Relaxed structures from a DFT study of GaAs (F-43m); in compression along [100]

They can include metastable forms, forms that only their symmetry keeps from distorting, and reference structures, such as a clean host or a free molecule. Many lattices were held, and may come from another functional.

The crystal (GaAs), relaxed in r2SCAN with its compressive strain held at 0.8% and its other strains free:
{"group": "I-4m2", "cell": {"a": 4.019, "c": 5.625}, "sites": [["As", "2d", 0, 0.5, 0.75], ["Ga", "2a", 0, 0, 0]]}

The crystal (GaAs), relaxed in r2SCAN with its compressive strain held at 2% and its other strains free:
{"group": "I-4m2", "cell": {"a": 4.034, "c": 5.557}, "sites": [["As", "2d", 0, 0.5, 0.75], ["Ga", "2a", 0, 0, 0]]}

The crystal (GaAs), relaxed in r2SCAN with its compressive strain held at 4% and its other strains free:
{"group": "I-4m2", "cell": {"a": 4.061, "c": 5.443}, "sites": [["As", "2d", 0, 0.5, 0.75], ["Ga", "2a", 0, 0, 0]]}

The crystal (GaAs), relaxed in r2SCAN with its compressive strain held at 6% and its other strains free:
{"group": "I-4m2", "cell": {"a": 4.09, "c": 5.33}, "sites": [["As", "2d", 0, 0.5, 0.75], ["Ga", "2a", 0, 0, 0]]}

The crystal (GaAs), relaxed in r2SCAN with its compressive strain held at 8% and its other strains free:
{"group": "I-4m2", "cell": {"a": 4.121, "c": 5.216}, "sites": [["As", "2d", 0, 0.5, 0.75], ["Ga", "2a", 0, 0, 0]]}

The crystal (GaAs), relaxed in r2SCAN with its compressive strain held at 10% and its other strains free:
{"group": "I-4m2", "cell": {"a": 4.153, "c": 5.103}, "sites": [["As", "2d", 0, 0.5, 0.75], ["Ga", "2a", 0, 0, 0]]}

The crystal (GaAs), relaxed in r2SCAN with its compressive strain held at 12% and its other strains free:
{"group": "I-4m2", "cell": {"a": 4.187, "c": 4.99}, "sites": [["As", "2d", 0, 0.5, 0.75], ["Ga", "2a", 0, 0, 0]]}

The crystal (GaAs), relaxed in r2SCAN with its compressive strain held at 14% and its other strains free:
{"group": "I-4m2", "cell": {"a": 4.222, "c": 4.876}, "sites": [["As", "2d", 0, 0.5, 0.75], ["Ga", "2a", 0, 0, 0]]}

The crystal (GaAs), relaxed in r2SCAN with its compressive strain held at 16% and its other strains free:
{"group": "I-4m2", "cell": {"a": 4.256, "c": 4.763}, "sites": [["As", "2d", 0, 0.5, 0.75], ["Ga", "2a", 0, 0, 0]]}

The crystal (GaAs), relaxed in r2SCAN with its compressive strain held at 18% and its other strains free:
{"group": "I-4m2", "cell": {"a": 4.295, "c": 4.649}, "sites": [["As", "2d", 0, 0.5, 0.75], ["Ga", "2a", 0, 0, 0]]}

The crystal (GaAs), relaxed in r2SCAN with its compressive strain held at 22% and its other strains free:
{"group": "I-4m2", "cell": {"a": 4.373, "c": 4.423}, "sites": [["As", "2d", 0, 0.5, 0.75], ["Ga", "2a", 0, 0, 0]]}

The crystal (GaAs), relaxed in r2SCAN with its compressive strain held at 24% and its other strains free:
{"group": "I-4m2", "cell": {"a": 4.413, "c": 4.309}, "sites": [["As", "2d", 0, 0.5, 0.75], ["Ga", "2a", 0, 0, 0]]}

The crystal (GaAs), relaxed in r2SCAN with its compressive strain held at 26% and its other strains free:
{"group": "I-4m2", "cell": {"a": 4.451, "c": 4.196}, "sites": [["As", "2d", 0, 0.5, 0.75], ["Ga", "2a", 0, 0, 0]]}

The crystal (GaAs), relaxed in r2SCAN with its compressive strain held at 28% and its other strains free:
{"group": "I-4m2", "cell": {"a": 4.491, "c": 4.082}, "sites": [["As", "2d", 0, 0.5, 0.75], ["Ga", "2a", 0, 0, 0]]}

The crystal (GaAs), relaxed in r2SCAN with its compressive strain held at 20% and its other strains free:
{"group": "I-4m2", "cell": {"a": 4.333, "c": 4.536}, "sites": [["As", "2d", 0, 0.5, 0.75], ["Ga", "2a", 0, 0, 0]]}

The crystal (GaAs), relaxed in PBEsol with its compressive strain held at 0.8% and its other strains free:
{"group": "I-4m2", "cell": {"a": 4.014, "c": 5.616}, "sites": [["As", "2d", 0, 0.5, 0.75], ["Ga", "2a", 0, 0, 0]]}

The crystal (GaAs), relaxed in PBEsol with its compressive strain held at 2% and its other strains free:
{"group": "I-4m2", "cell": {"a": 4.029, "c": 5.548}, "sites": [["As", "2d", 0, 0.5, 0.75], ["Ga", "2a", 0, 0, 0]]}

The crystal (GaAs), relaxed in PBEsol with its compressive strain held at 4% and its other strains free:
{"group": "I-4m2", "cell": {"a": 4.057, "c": 5.435}, "sites": [["As", "2d", 0, 0.5, 0.75], ["Ga", "2a", 0, 0, 0]]}

The crystal (GaAs), relaxed in PBEsol with its compressive strain held at 6% and its other strains free:
{"group": "I-4m2", "cell": {"a": 4.086, "c": 5.322}, "sites": [["As", "2d", 0, 0.5, 0.75], ["Ga", "2a", 0, 0, 0]]}

The crystal (GaAs), relaxed in PBEsol with its compressive strain held at 8% and its other strains free:
{"group": "I-4m2", "cell": {"a": 4.117, "c": 5.209}, "sites": [["As", "2d", 0, 0.5, 0.75], ["Ga", "2a", 0, 0, 0]]}

The crystal (GaAs), relaxed in PBEsol with its compressive strain held at 10% and its other strains free:
{"group": "I-4m2", "cell": {"a": 4.15, "c": 5.095}, "sites": [["As", "2d", 0, 0.5, 0.75], ["Ga", "2a", 0, 0, 0]]}

The crystal (GaAs), relaxed in PBEsol with its compressive strain held at 12% and its other strains free:
{"group": "I-4m2", "cell": {"a": 4.185, "c": 4.982}, "sites": [["As", "2d", 0, 0.5, 0.75], ["Ga", "2a", 0, 0, 0]]}

The crystal (GaAs), relaxed in PBEsol with its compressive strain held at 14% and its other strains free:
{"group": "I-4m2", "cell": {"a": 4.221, "c": 4.869}, "sites": [["As", "2d", 0, 0.5, 0.75], ["Ga", "2a", 0, 0, 0]]}

The crystal (GaAs), relaxed in PBEsol with its compressive strain held at 16% and its other strains free:
{"group": "I-4m2", "cell": {"a": 4.258, "c": 4.756}, "sites": [["As", "2d", 0, 0.5, 0.75], ["Ga", "2a", 0, 0, 0]]}

The crystal (GaAs), relaxed in PBEsol with its compressive strain held at 20% and its other strains free:
{"group": "I-4m2", "cell": {"a": 4.334, "c": 4.529}, "sites": [["As", "2d", 0, 0.5, 0.75], ["Ga", "2a", 0, 0, 0]]}

The crystal (GaAs), relaxed in PBEsol with its compressive strain held at 18% and its other strains free:
{"group": "I-4m2", "cell": {"a": 4.295, "c": 4.643}, "sites": [["As", "2d", 0, 0.5, 0.75], ["Ga", "2a", 0, 0, 0]]}

The crystal (GaAs), relaxed in RPBE with its compressive strain held at 0.8% and its other strains free:
{"group": "I-4m2", "cell": {"a": 4.114, "c": 5.759}, "sites": [["As", "2d", 0, 0.5, 0.75], ["Ga", "2a", 0, 0, 0]]}

The crystal (GaAs), relaxed in RPBE with its compressive strain held at 2% and its other strains free:
{"group": "I-4m2", "cell": {"a": 4.13, "c": 5.689}, "sites": [["As", "2d", 0, 0.5, 0.75], ["Ga", "2a", 0, 0, 0]]}

The crystal (GaAs), relaxed in RPBE with its compressive strain held at 4% and its other strains free:
{"group": "I-4m2", "cell": {"a": 4.156, "c": 5.573}, "sites": [["As", "2d", 0, 0.5, 0.75], ["Ga", "2a", 0, 0, 0]]}

The crystal (GaAs), relaxed in RPBE with its compressive strain held at 6% and its other strains free:
{"group": "I-4m2", "cell": {"a": 4.184, "c": 5.457}, "sites": [["As", "2d", 0, 0.5, 0.75], ["Ga", "2a", 0, 0, 0]]}

The crystal (GaAs), relaxed in RPBE with its compressive strain held at 8% and its other strains free:
{"group": "I-4m2", "cell": {"a": 4.214, "c": 5.341}, "sites": [["As", "2d", 0, 0.5, 0.75], ["Ga", "2a", 0, 0, 0]]}

The crystal (GaAs), relaxed in RPBE with its compressive strain held at 10% and its other strains free:
{"group": "I-4m2", "cell": {"a": 4.248, "c": 5.225}, "sites": [["As", "2d", 0, 0.5, 0.75], ["Ga", "2a", 0, 0, 0]]}

The crystal (GaAs), relaxed in RPBE with its compressive strain held at 12% and its other strains free:
{"group": "I-4m2", "cell": {"a": 4.279, "c": 5.109}, "sites": [["As", "2d", 0, 0.5, 0.75], ["Ga", "2a", 0, 0, 0]]}

The crystal (GaAs), relaxed in RPBE with its compressive strain held at 14% and its other strains free:
{"group": "I-4m2", "cell": {"a": 4.316, "c": 4.993}, "sites": [["As", "2d", 0, 0.5, 0.75], ["Ga", "2a", 0, 0, 0]]}

The crystal (GaAs), relaxed in RPBE with its compressive strain held at 16% and its other strains free:
{"group": "I-4m2", "cell": {"a": 4.353, "c": 4.876}, "sites": [["As", "2d", 0, 0.5, 0.75], ["Ga", "2a", 0, 0, 0]]}

The crystal (GaAs), relaxed in RPBE with its compressive strain held at 18% and its other strains free:
{"group": "I-4m2", "cell": {"a": 4.391, "c": 4.76}, "sites": [["As", "2d", 0, 0.5, 0.75], ["Ga", "2a", 0, 0, 0]]}

The crystal (GaAs), relaxed in RPBE with its compressive strain held at 22% and its other strains free:
{"group": "I-4m2", "cell": {"a": 4.472, "c": 4.528}, "sites": [["As", "2d", 0, 0.5, 0.75], ["Ga", "2a", 0, 0, 0]]}

The crystal (GaAs), relaxed in RPBE with its compressive strain held at 20% and its other strains free:
{"group": "I-4m2", "cell": {"a": 4.431, "c": 4.644}, "sites": [["As", "2d", 0, 0.5, 0.75], ["Ga", "2a", 0, 0, 0]]}
